Relaxed structures from a DFT study of an adlayer of C6H6 on Mo(110)

They can include metastable forms and reference structures, such as a clean host or a free molecule. Learned potentials proposed many of the starting structures, and made any amorphous part.

A slab (C12H12Mo100), relaxed in rev-vdW-DF2 with the first 50 atoms held:
124
Lattice="13.6343 0 0 -4.5448 12.8545 0 0 0 25" pbc="T T F"
Mo 0 0 6
Mo 2.727 0 6
Mo 5.454 0 6
Mo 8.181 0 6
Mo 10.907 0 6
Mo -0.909 2.571 6
Mo 1.818 2.571 6
Mo 4.545 2.571 6
Mo 7.272 2.571 6
Mo 9.998 2.571 6
Mo -1.818 5.142 6
Mo 0.909 5.142 6
Mo 3.636 5.142 6
Mo 6.363 5.142 6
Mo 9.089 5.142 6
Mo -2.727 7.713 6
Mo 0 7.713 6
Mo 2.727 7.713 6
Mo 5.454 7.713 6
Mo 8.181 7.713 6
Mo -3.636 10.284 6
Mo -0.909 10.284 6
Mo 1.818 10.284 6
Mo 4.545 10.284 6
Mo 7.272 10.284 6
Mo 0.909 1.286 8.226
Mo 3.636 1.286 8.226
Mo 6.363 1.286 8.226
Mo 9.089 1.286 8.226
Mo 11.816 1.286 8.226
Mo 0 3.856 8.226
Mo 2.727 3.856 8.226
Mo 5.454 3.856 8.226
Mo 8.181 3.856 8.226
Mo 10.907 3.856 8.226
Mo -0.909 6.427 8.226
Mo 1.818 6.427 8.226
Mo 4.545 6.427 8.226
Mo 7.272 6.427 8.226
Mo 9.999 6.427 8.226
Mo -1.818 8.998 8.226
Mo 0.909 8.998 8.226
Mo 3.636 8.998 8.226
Mo 6.363 8.998 8.226
Mo 9.089 8.998 8.226
Mo -2.727 11.569 8.226
Mo 0 11.569 8.226
Mo 2.727 11.569 8.226
Mo 5.454 11.569 8.226
Mo 8.181 11.569 8.226
Mo 1.824 2.566 10.442
Mo 7.281 2.564 10.449
Mo 10.003 2.574 10.442
Mo 3.643 5.137 10.436
Mo 11.812 5.143 10.437
Mo 0.001 7.712 10.448
Mo 5.46 7.708 10.442
Mo 1.816 10.287 10.438
Mo 7.284 10.291 10.445
Mo 3.634 12.849 10.443
Mo 9.087 12.84 10.445
Mo 2.711 0 10.46
Mo 5.439 0.011 10.465
Mo 10.904 0.002 10.459
Mo -0.9 2.568 10.464
Mo 4.543 2.588 10.466
Mo 0.924 5.136 10.471
Mo 6.346 5.137 10.466
Mo 9.074 5.152 10.464
Mo -2.723 7.708 10.455
Mo 2.738 7.7 10.473
Mo 8.176 7.728 10.459
Mo -3.624 10.276 10.477
Mo -0.903 10.281 10.455
Mo 4.55 10.276 10.464
Mo 6.401 1.26 12.584
Mo 9.092 1.283 12.611
Mo 11.796 1.287 12.58
Mo 5.497 3.824 12.578
Mo 8.218 3.826 12.583
Mo 10.915 3.845 12.605
Mo -0.063 3.89 12.606
Mo -0.905 6.425 12.604
Mo 1.797 6.442 12.578
Mo 10.034 6.413 12.582
Mo -1.799 8.984 12.607
Mo 0.913 8.995 12.604
Mo 3.585 9.045 12.608
Mo 9.112 8.983 12.595
Mo 0.023 11.54 12.582
Mo -2.706 11.55 12.594
Mo 2.74 11.564 12.605
Mo 5.445 11.588 12.581
Mo 8.174 11.575 12.567
Mo 0.914 1.278 12.674
Mo 3.672 1.27 12.741
Mo 2.726 3.833 12.671
Mo 4.572 6.437 12.676
Mo 7.3 6.396 12.736
Mo 6.371 8.999 12.671
C 1.094 3.021 14.598
C 4.797 8.239 14.608
C 7.256 8.067 14.848
C 2.099 0.774 14.863
C 3.426 1.363 14.935
C 0.927 1.595 14.867
C 3.54 2.807 14.893
H 0.207 3.648 14.854
C 2.387 3.654 14.862
C 5.84 6.016 14.896
C 7.157 6.617 14.929
C 4.648 6.808 14.868
H 3.905 8.856 14.865
C 6.082 8.885 14.864
H 4.487 3.227 15.245
H 5.772 4.982 15.247
H 8.203 8.515 15.175
H -2.543 12.587 15.194
H 0 1.225 15.307
H 2.414 4.633 15.345
H 3.739 6.439 15.348
H 6.114 9.883 15.304
H 4.229 0.79 15.404
H 7.973 6.061 15.395

A slab (C18H18Mo100), relaxed in rev-vdW-DF2 with the first 50 atoms held:
136
Lattice="13.6343 0 0 -4.5448 12.8545 0 0 0 25" pbc="T T F"
Mo 0 0 6
Mo 2.727 0 6
Mo 5.454 0 6
Mo 8.181 0 6
Mo 10.907 0 6
Mo -0.909 2.571 6
Mo 1.818 2.571 6
Mo 4.545 2.571 6
Mo 7.272 2.571 6
Mo 9.998 2.571 6
Mo -1.818 5.142 6
Mo 0.909 5.142 6
Mo 3.636 5.142 6
Mo 6.363 5.142 6
Mo 9.089 5.142 6
Mo -2.727 7.713 6
Mo 0 7.713 6
Mo 2.727 7.713 6
Mo 5.454 7.713 6
Mo 8.181 7.713 6
Mo -3.636 10.284 6
Mo -0.909 10.284 6
Mo 1.818 10.284 6
Mo 4.545 10.284 6
Mo 7.272 10.284 6
Mo 0.909 1.286 8.226
Mo 3.636 1.286 8.226
Mo 6.363 1.286 8.226
Mo 9.089 1.286 8.226
Mo 11.816 1.286 8.226
Mo 0 3.856 8.226
Mo 2.727 3.856 8.226
Mo 5.454 3.856 8.226
Mo 8.181 3.856 8.226
Mo 10.907 3.856 8.226
Mo -0.909 6.427 8.226
Mo 1.818 6.427 8.226
Mo 4.545 6.427 8.226
Mo 7.272 6.427 8.226
Mo 9.999 6.427 8.226
Mo -1.818 8.998 8.226
Mo 0.909 8.998 8.226
Mo 3.636 8.998 8.226
Mo 6.363 8.998 8.226
Mo 9.089 8.998 8.226
Mo -2.727 11.569 8.226
Mo 0 11.569 8.226
Mo 2.727 11.569 8.226
Mo 5.454 11.569 8.226
Mo 8.181 11.569 8.226
Mo 0.016 0.006 10.447
Mo 4.55 2.565 10.437
Mo 10.002 2.557 10.438
Mo -1.811 5.138 10.439
Mo 6.382 5.147 10.448
Mo 0.897 5.155 10.447
Mo 0.007 7.709 10.434
Mo 5.45 7.702 10.45
Mo 1.826 10.28 10.449
Mo 7.28 10.279 10.446
Mo -1.813 12.838 10.447
Mo 5.441 0.001 10.46
Mo 8.165 0.015 10.457
Mo 1.813 2.573 10.476
Mo 7.266 2.586 10.463
Mo 12.712 2.571 10.46
Mo 3.65 5.135 10.46
Mo 9.103 5.126 10.468
Mo 2.73 7.707 10.46
Mo 8.163 7.715 10.452
Mo 10.903 7.716 10.475
Mo -3.638 10.297 10.457
Mo -0.897 10.277 10.467
Mo 4.559 10.282 10.463
Mo 6.381 12.845 10.47
Mo 0.922 1.262 12.562
Mo 9.113 1.275 12.569
Mo 11.842 1.279 12.588
Mo 8.193 3.822 12.589
Mo 2.712 3.891 12.584
Mo 1.838 6.427 12.584
Mo 4.547 6.444 12.579
Mo 7.281 6.414 12.576
Mo 9.966 6.43 12.581
Mo -1.777 8.992 12.57
Mo 0.917 8.989 12.594
Mo 3.629 9 12.589
Mo 0.036 11.549 12.588
Mo 2.749 11.531 12.597
Mo -2.704 11.559 12.584
Mo 5.409 11.598 12.61
Mo 3.665 1.273 12.685
Mo 6.392 1.258 12.743
Mo 0.033 3.832 12.75
Mo 5.461 3.851 12.678
Mo 10.921 3.857 12.688
Mo -0.888 6.4 12.69
Mo 6.384 9.005 12.687
Mo 9.134 8.974 12.745
Mo 8.188 11.554 12.682
C 3.878 3.099 14.608
C 11.086 5.575 14.617
C 6.605 10.786 14.617
C 6.332 2.897 14.847
C 12.112 3.334 14.842
C 4.894 0.858 14.898
C 6.219 1.447 14.934
C 3.715 1.669 14.872
H 2.995 3.732 14.857
C 5.168 3.733 14.868
C -0.195 3.932 14.94
C 10.93 4.147 14.875
C -0.095 5.38 14.908
C -1.257 6.213 14.877
H 10.192 6.191 14.863
C 7.618 8.544 14.884
C 8.946 9.131 14.935
C 6.441 9.358 14.878
C 9.062 10.58 14.86
H 5.718 11.413 14.872
C 7.898 11.417 14.872
H 12.02 2.29 15.172
H 7.283 3.337 15.177
H 7.523 7.503 15.216
H -3.62 11.015 15.189
H 0.258 12.677 15.242
H 2.798 1.299 15.335
H 10.018 3.764 15.338
H 5.211 4.725 15.322
H 0.847 5.823 15.251
H -1.218 7.206 15.33
H 5.519 8.988 15.33
H 7.944 12.405 15.333
H 7.027 0.885 15.408
H 0.594 3.366 15.44
H 9.748 8.572 15.422

A slab (C18H18Mo100), relaxed in rev-vdW-DF2 with the first 50 atoms held:
136
Lattice="13.6343 0 0 -4.5448 12.8545 0 0 0 25" pbc="T T F"
Mo 0 0 6
Mo 2.727 0 6
Mo 5.454 0 6
Mo 8.181 0 6
Mo 10.907 0 6
Mo -0.909 2.571 6
Mo 1.818 2.571 6
Mo 4.545 2.571 6
Mo 7.272 2.571 6
Mo 9.998 2.571 6
Mo -1.818 5.142 6
Mo 0.909 5.142 6
Mo 3.636 5.142 6
Mo 6.363 5.142 6
Mo 9.089 5.142 6
Mo -2.727 7.713 6
Mo 0 7.713 6
Mo 2.727 7.713 6
Mo 5.454 7.713 6
Mo 8.181 7.713 6
Mo -3.636 10.284 6
Mo -0.909 10.284 6
Mo 1.818 10.284 6
Mo 4.545 10.284 6
Mo 7.272 10.284 6
Mo 0.909 1.286 8.226
Mo 3.636 1.286 8.226
Mo 6.363 1.286 8.226
Mo 9.089 1.286 8.226
Mo 11.816 1.286 8.226
Mo 0 3.856 8.226
Mo 2.727 3.856 8.226
Mo 5.454 3.856 8.226
Mo 8.181 3.856 8.226
Mo 10.907 3.856 8.226
Mo -0.909 6.427 8.226
Mo 1.818 6.427 8.226
Mo 4.545 6.427 8.226
Mo 7.272 6.427 8.226
Mo 9.999 6.427 8.226
Mo -1.818 8.998 8.226
Mo 0.909 8.998 8.226
Mo 3.636 8.998 8.226
Mo 6.363 8.998 8.226
Mo 9.089 8.998 8.226
Mo -2.727 11.569 8.226
Mo 0 11.569 8.226
Mo 2.727 11.569 8.226
Mo 5.454 11.569 8.226
Mo 8.181 11.569 8.226
Mo 10.91 0.003 10.426
Mo -0.903 2.568 10.435
Mo 4.545 2.559 10.433
Mo 6.368 5.144 10.444
Mo 0.919 5.151 10.442
Mo 9.075 5.155 10.448
Mo 2.717 7.71 10.44
Mo 8.188 7.71 10.436
Mo -3.627 10.275 10.45
Mo -0.908 10.291 10.448
Mo 4.54 10.279 10.44
Mo 2.715 0.016 10.46
Mo 8.206 -0.001 10.458
Mo 1.812 2.588 10.46
Mo 7.253 2.577 10.453
Mo 9.987 2.573 10.481
Mo -1.808 5.135 10.46
Mo 3.646 5.132 10.474
Mo -0.005 7.719 10.471
Mo 5.454 7.712 10.481
Mo 10.907 7.702 10.461
Mo 1.828 10.27 10.457
Mo 7.271 10.29 10.473
Mo 0.936 12.843 10.467
Mo 9.073 12.853 10.462
Mo 3.646 1.279 12.569
Mo 6.355 1.293 12.581
Mo 9.074 1.277 12.57
Mo 2.731 3.83 12.581
Mo 10.89 3.885 12.578
Mo -0.904 6.449 12.59
Mo 1.814 6.428 12.575
Mo 4.488 6.445 12.588
Mo 10.021 6.428 12.587
Mo -1.821 9.001 12.611
Mo 0.893 9.018 12.587
Mo 6.426 8.987 12.589
Mo 9.1 9 12.59
Mo -2.698 11.539 12.595
Mo -0.026 11.568 12.585
Mo 8.23 11.553 12.579
Mo 0.942 1.265 12.742
Mo 11.851 1.278 12.664
Mo 0.002 3.85 12.683
Mo 8.209 3.834 12.747
Mo 5.458 3.861 12.687
Mo 7.276 6.407 12.698
Mo 3.637 9.015 12.699
Mo 2.702 11.589 12.742
Mo 5.45 11.569 12.662
C 12.042 3.066 14.606
C 5.639 5.573 14.621
C 5.273 9.868 14.616
C 6.654 3.327 14.847
C 4.247 12.11 14.82
C 13.073 0.828 14.864
C 0.759 1.427 14.932
C 11.883 1.63 14.852
C 0.861 2.877 14.865
C -0.307 3.705 14.875
H 11.156 3.69 14.858
C 7.987 3.916 14.932
C 5.478 4.145 14.878
C 8.093 5.366 14.897
H 4.747 6.187 14.875
C 6.933 6.204 14.884
C 3.982 9.234 14.885
H 6.168 9.261 14.876
C 2.817 10.067 14.895
C 5.433 11.302 14.854
C 2.92 11.515 14.925
H 8.877 0.304 15.14
H 6.556 2.283 15.174
H 1.807 3.321 15.201
H 9.037 5.803 15.243
H 1.875 9.631 15.245
H 8.452 12.642 15.204
H 10.979 1.262 15.341
H 4.562 3.765 15.335
H -0.271 4.698 15.326
H 6.341 11.677 15.33
H 1.565 0.863 15.405
H 8.772 3.351 15.44
H 6.979 7.179 15.371
H 3.942 8.261 15.377
H 2.124 12.083 15.412

A slab (C18H18Mo100), relaxed in rev-vdW-DF2 with the first 50 atoms held:
136
Lattice="13.6343 0 0 -4.5448 12.8545 0 0 0 25" pbc="T T F"
Mo 0 0 6
Mo 2.727 0 6
Mo 5.454 0 6
Mo 8.181 0 6
Mo 10.907 0 6
Mo -0.909 2.571 6
Mo 1.818 2.571 6
Mo 4.545 2.571 6
Mo 7.272 2.571 6
Mo 9.998 2.571 6
Mo -1.818 5.142 6
Mo 0.909 5.142 6
Mo 3.636 5.142 6
Mo 6.363 5.142 6
Mo 9.089 5.142 6
Mo -2.727 7.713 6
Mo 0 7.713 6
Mo 2.727 7.713 6
Mo 5.454 7.713 6
Mo 8.181 7.713 6
Mo -3.636 10.284 6
Mo -0.909 10.284 6
Mo 1.818 10.284 6
Mo 4.545 10.284 6
Mo 7.272 10.284 6
Mo 0.909 1.286 8.226
Mo 3.636 1.286 8.226
Mo 6.363 1.286 8.226
Mo 9.089 1.286 8.226
Mo 11.816 1.286 8.226
Mo 0 3.856 8.226
Mo 2.727 3.856 8.226
Mo 5.454 3.856 8.226
Mo 8.181 3.856 8.226
Mo 10.907 3.856 8.226
Mo -0.909 6.427 8.226
Mo 1.818 6.427 8.226
Mo 4.545 6.427 8.226
Mo 7.272 6.427 8.226
Mo 9.999 6.427 8.226
Mo -1.818 8.998 8.226
Mo 0.909 8.998 8.226
Mo 3.636 8.998 8.226
Mo 6.363 8.998 8.226
Mo 9.089 8.998 8.226
Mo -2.727 11.569 8.226
Mo 0 11.569 8.226
Mo 2.727 11.569 8.226
Mo 5.454 11.569 8.226
Mo 8.181 11.569 8.226
Mo 1.824 2.571 10.439
Mo 7.284 2.562 10.447
Mo 3.642 5.149 10.437
Mo 11.807 5.145 10.434
Mo -2.712 7.694 10.444
Mo -0.003 7.717 10.436
Mo 5.455 7.716 10.44
Mo 1.828 10.278 10.441
Mo 7.274 10.29 10.442
Mo 3.625 12.85 10.44
Mo 9.08 12.841 10.439
Mo 2.704 0.003 10.456
Mo 5.43 0.004 10.473
Mo 10.898 0.007 10.466
Mo -0.902 2.569 10.461
Mo 4.539 2.587 10.463
Mo 9.999 2.582 10.451
Mo 0.912 5.142 10.473
Mo 6.35 5.141 10.476
Mo 9.084 5.153 10.456
Mo 2.73 7.708 10.48
Mo 8.172 7.726 10.46
Mo -3.613 10.269 10.477
Mo -0.884 10.278 10.451
Mo 4.555 10.278 10.464
Mo 9.101 9.032 12.549
Mo 6.402 1.267 12.584
Mo 9.078 1.292 12.626
Mo 11.787 1.283 12.58
Mo -0.065 3.848 12.581
Mo 5.486 3.799 12.565
Mo 8.202 3.838 12.589
Mo 10.909 3.837 12.59
Mo 1.808 6.397 12.562
Mo 7.297 6.41 12.643
Mo 9.994 6.439 12.578
Mo 3.638 9.018 12.645
Mo -2.727 11.59 12.57
Mo 0.003 11.56 12.572
Mo 2.742 11.577 12.586
Mo 5.433 11.623 12.564
Mo 8.165 11.591 12.576
Mo 0.903 1.286 12.688
Mo 3.659 1.27 12.744
Mo 2.723 3.831 12.672
Mo -0.91 6.431 12.694
Mo 4.547 6.42 12.708
Mo -1.846 9.014 12.73
Mo 0.883 8.995 12.698
Mo 6.382 9.026 12.709
C 1.064 2.971 14.617
C 0.604 7.209 14.649
C 6.144 6.424 14.784
C -1.859 7.412 14.818
C 6.956 7.631 14.781
C 4.09 7.811 14.766
C 4.908 9.022 14.772
C 2.112 0.745 14.854
C 3.434 1.351 14.929
C 0.924 1.545 14.886
C 3.526 2.8 14.875
H 0.167 3.574 14.875
C 2.353 3.626 14.857
C 4.711 6.515 14.919
C -0.691 6.578 14.885
H 1.474 6.585 14.928
C 0.754 8.649 14.883
C -1.757 8.865 14.911
C 6.337 8.924 14.928
C -0.432 9.454 14.868
H 6.613 5.5 15.134
H 10.822 6.968 15.135
H 7.993 7.546 15.117
H 4.446 9.947 15.129
H 4.466 3.24 15.225
H 3.083 7.897 15.167
H -0.34 10.493 15.207
H -2.516 12.552 15.174
H 0.006 1.151 15.323
H 4.243 0.796 15.41
H 2.371 4.589 15.37
H -0.754 5.605 15.373
H 1.631 9.046 15.396
H -2.564 9.419 15.395
H 6.882 9.733 15.413
H 4.179 5.728 15.454

A slab (C18H18Mo100), relaxed in rev-vdW-DF2 with the first 50 atoms held:
136
Lattice="13.6343 0 0 -4.5448 12.8545 0 0 0 25" pbc="T T F"
Mo 0 0 6
Mo 2.727 0 6
Mo 5.454 0 6
Mo 8.181 0 6
Mo 10.907 0 6
Mo -0.909 2.571 6
Mo 1.818 2.571 6
Mo 4.545 2.571 6
Mo 7.272 2.571 6
Mo 9.998 2.571 6
Mo -1.818 5.142 6
Mo 0.909 5.142 6
Mo 3.636 5.142 6
Mo 6.363 5.142 6
Mo 9.089 5.142 6
Mo -2.727 7.713 6
Mo 0 7.713 6
Mo 2.727 7.713 6
Mo 5.454 7.713 6
Mo 8.181 7.713 6
Mo -3.636 10.284 6
Mo -0.909 10.284 6
Mo 1.818 10.284 6
Mo 4.545 10.284 6
Mo 7.272 10.284 6
Mo 0.909 1.286 8.226
Mo 3.636 1.286 8.226
Mo 6.363 1.286 8.226
Mo 9.089 1.286 8.226
Mo 11.816 1.286 8.226
Mo 0 3.856 8.226
Mo 2.727 3.856 8.226
Mo 5.454 3.856 8.226
Mo 8.181 3.856 8.226
Mo 10.907 3.856 8.226
Mo -0.909 6.427 8.226
Mo 1.818 6.427 8.226
Mo 4.545 6.427 8.226
Mo 7.272 6.427 8.226
Mo 9.999 6.427 8.226
Mo -1.818 8.998 8.226
Mo 0.909 8.998 8.226
Mo 3.636 8.998 8.226
Mo 6.363 8.998 8.226
Mo 9.089 8.998 8.226
Mo -2.727 11.569 8.226
Mo 0 11.569 8.226
Mo 2.727 11.569 8.226
Mo 5.454 11.569 8.226
Mo 8.181 11.569 8.226
Mo 0.015 0.006 10.447
Mo 4.551 2.565 10.436
Mo 10.002 2.557 10.437
Mo -1.811 5.137 10.439
Mo 6.383 5.146 10.449
Mo 0.897 5.156 10.448
Mo 0.007 7.709 10.435
Mo 5.45 7.702 10.45
Mo 1.826 10.279 10.45
Mo 7.279 10.278 10.445
Mo -1.813 12.838 10.447
Mo 5.441 0.001 10.46
Mo 8.165 0.014 10.457
Mo 1.813 2.573 10.476
Mo 7.267 2.586 10.462
Mo 12.712 2.571 10.459
Mo 3.651 5.135 10.461
Mo 9.103 5.126 10.469
Mo 2.73 7.707 10.461
Mo 8.162 7.715 10.452
Mo 10.902 7.716 10.475
Mo -3.639 10.297 10.457
Mo -0.898 10.277 10.467
Mo 4.559 10.281 10.463
Mo 6.381 12.845 10.47
Mo 0.92 1.262 12.562
Mo 9.113 1.275 12.569
Mo 11.843 1.279 12.587
Mo 8.196 3.823 12.587
Mo 2.713 3.889 12.584
Mo 1.838 6.426 12.585
Mo 4.547 6.442 12.579
Mo 7.28 6.412 12.577
Mo 9.967 6.431 12.582
Mo -1.778 8.994 12.571
Mo 0.917 8.989 12.593
Mo 3.629 8.999 12.589
Mo 0.035 11.549 12.589
Mo 2.749 11.53 12.597
Mo -2.707 11.557 12.584
Mo 5.408 11.598 12.609
Mo 3.662 1.27 12.682
Mo 6.393 1.258 12.74
Mo 0.033 3.832 12.749
Mo 5.462 3.846 12.683
Mo 10.923 3.855 12.689
Mo -0.89 6.401 12.689
Mo 6.384 9.003 12.687
Mo 9.132 8.973 12.746
Mo 8.185 11.554 12.682
C 3.875 3.09 14.605
C 11.094 5.582 14.616
C 6.601 10.792 14.616
C 12.128 3.345 14.846
C 4.872 0.838 14.888
C 6.202 1.417 14.933
C 3.7 1.66 14.869
C 6.327 2.865 14.853
H 2.998 3.729 14.857
C 5.17 3.713 14.87
C -0.182 3.948 14.939
C 10.942 4.153 14.876
C -0.087 5.398 14.901
C -1.253 6.225 14.877
H 10.197 6.194 14.863
C 7.618 8.552 14.889
C 8.945 9.141 14.936
C 6.44 9.363 14.878
C 9.059 10.59 14.854
H 5.713 11.417 14.87
C 7.893 11.425 14.87
H 12.04 2.302 15.178
H 7.281 3.295 15.187
H 0.854 5.843 15.242
H 7.525 7.512 15.222
H -3.624 11.027 15.184
H 0.227 12.656 15.229
H 2.778 1.298 15.328
H 10.033 3.77 15.344
H 5.22 4.7 15.335
H -1.218 7.22 15.326
H 5.517 8.992 15.327
H 7.937 12.413 15.332
H 7.005 0.845 15.403
H 0.61 3.388 15.441
H 9.748 8.585 15.426

A slab (C24H24Mo100), relaxed in rev-vdW-DF2 with the first 50 atoms held:
148
Lattice="13.6343 0 0 -4.5448 12.8545 0 0 0 25" pbc="T T F"
Mo 0 0 6
Mo 2.727 0 6
Mo 5.454 0 6
Mo 8.181 0 6
Mo 10.907 0 6
Mo -0.909 2.571 6
Mo 1.818 2.571 6
Mo 4.545 2.571 6
Mo 7.272 2.571 6
Mo 9.998 2.571 6
Mo -1.818 5.142 6
Mo 0.909 5.142 6
Mo 3.636 5.142 6
Mo 6.363 5.142 6
Mo 9.089 5.142 6
Mo -2.727 7.713 6
Mo 0 7.713 6
Mo 2.727 7.713 6
Mo 5.454 7.713 6
Mo 8.181 7.713 6
Mo -3.636 10.284 6
Mo -0.909 10.284 6
Mo 1.818 10.284 6
Mo 4.545 10.284 6
Mo 7.272 10.284 6
Mo 0.909 1.286 8.226
Mo 3.636 1.286 8.226
Mo 6.363 1.286 8.226
Mo 9.089 1.286 8.226
Mo 11.816 1.286 8.226
Mo 0 3.856 8.226
Mo 2.727 3.856 8.226
Mo 5.454 3.856 8.226
Mo 8.181 3.856 8.226
Mo 10.907 3.856 8.226
Mo -0.909 6.427 8.226
Mo 1.818 6.427 8.226
Mo 4.545 6.427 8.226
Mo 7.272 6.427 8.226
Mo 9.999 6.427 8.226
Mo -1.818 8.998 8.226
Mo 0.909 8.998 8.226
Mo 3.636 8.998 8.226
Mo 6.363 8.998 8.226
Mo 9.089 8.998 8.226
Mo -2.727 11.569 8.226
Mo 0 11.569 8.226
Mo 2.727 11.569 8.226
Mo 5.454 11.569 8.226
Mo 8.181 11.569 8.226
Mo 13.623 -0.001 10.443
Mo 1.824 2.566 10.434
Mo 9.998 2.566 10.431
Mo 3.648 5.138 10.433
Mo 11.81 5.133 10.435
Mo -0.001 7.713 10.439
Mo 5.457 7.701 10.438
Mo 1.818 10.296 10.432
Mo 7.291 10.291 10.425
Mo 3.632 12.849 10.433
Mo 2.699 0.001 10.454
Mo 5.429 0.016 10.477
Mo 10.893 0.001 10.461
Mo -0.911 2.574 10.48
Mo 4.535 2.595 10.453
Mo 7.282 2.558 10.453
Mo 0.914 5.139 10.473
Mo 6.355 5.135 10.461
Mo 9.089 5.152 10.484
Mo -2.717 7.694 10.463
Mo 2.731 7.707 10.476
Mo 8.168 7.731 10.457
Mo -3.608 10.267 10.486
Mo -0.886 10.278 10.459
Mo 4.553 10.278 10.463
Mo 6.352 1.248 12.549
Mo 11.813 1.259 12.644
Mo 5.468 3.823 12.568
Mo 0.009 3.871 12.563
Mo 8.188 3.867 12.635
Mo 1.858 6.427 12.568
Mo 10.004 6.469 12.559
Mo 9.072 8.996 12.596
Mo 3.607 9.061 12.581
Mo 0.004 11.546 12.566
Mo 5.47 11.546 12.555
Mo -2.728 11.58 12.578
Mo 2.741 11.554 12.576
Mo 8.167 11.578 12.564
Mo 0.935 1.285 12.705
Mo 3.671 1.278 12.732
Mo 9.06 1.261 12.701
Mo 2.726 3.848 12.685
Mo 10.922 3.842 12.717
Mo -0.9 6.436 12.674
Mo 4.579 6.458 12.695
Mo 0.909 8.988 12.71
Mo 6.367 9.018 12.665
Mo 7.279 6.401 12.752
Mo -1.839 9.005 12.753
C 1.19 3.027 14.649
C 0.719 7.271 14.63
C 4.825 8.359 14.613
C 10.5 1.188 14.772
C 11.367 2.363 14.768
C 8.51 2.656 14.771
C 3.655 2.849 14.816
C 9.373 3.831 14.756
C -1.747 7.423 14.85
C 7.287 8.209 14.792
H 3.937 8.986 14.85
C 2.253 0.791 14.856
C 9.076 1.342 14.923
C 3.572 1.396 14.91
C 1.061 1.587 14.89
H 0.313 3.638 14.934
C 2.48 3.677 14.875
C 10.801 3.686 14.916
C 5.879 6.143 14.91
C -0.566 6.607 14.862
H 1.609 6.664 14.891
C 7.198 6.75 14.922
C 4.676 6.925 14.873
C 0.845 8.699 14.905
C -1.669 8.877 14.934
C 6.101 9.014 14.861
C -0.35 9.489 14.881
H 10.928 0.245 15.124
H 7.478 2.784 15.11
H 4.605 3.291 15.142
H 8.948 4.767 15.117
H 8.233 8.668 15.12
H 12.367 2.236 15.176
H 10.947 6.968 15.189
H -0.275 10.532 15.211
H -2.373 12.603 15.188
H 5.815 5.123 15.299
H 6.134 10.018 15.289
H 8.493 0.553 15.397
H 4.385 0.852 15.396
H 0.192 1.175 15.403
H 2.524 4.637 15.393
H -0.582 5.644 15.374
H 3.797 6.566 15.411
H 1.741 9.096 15.383
H -2.478 9.417 15.429
H 11.348 4.442 15.481
H 7.98 6.255 15.502
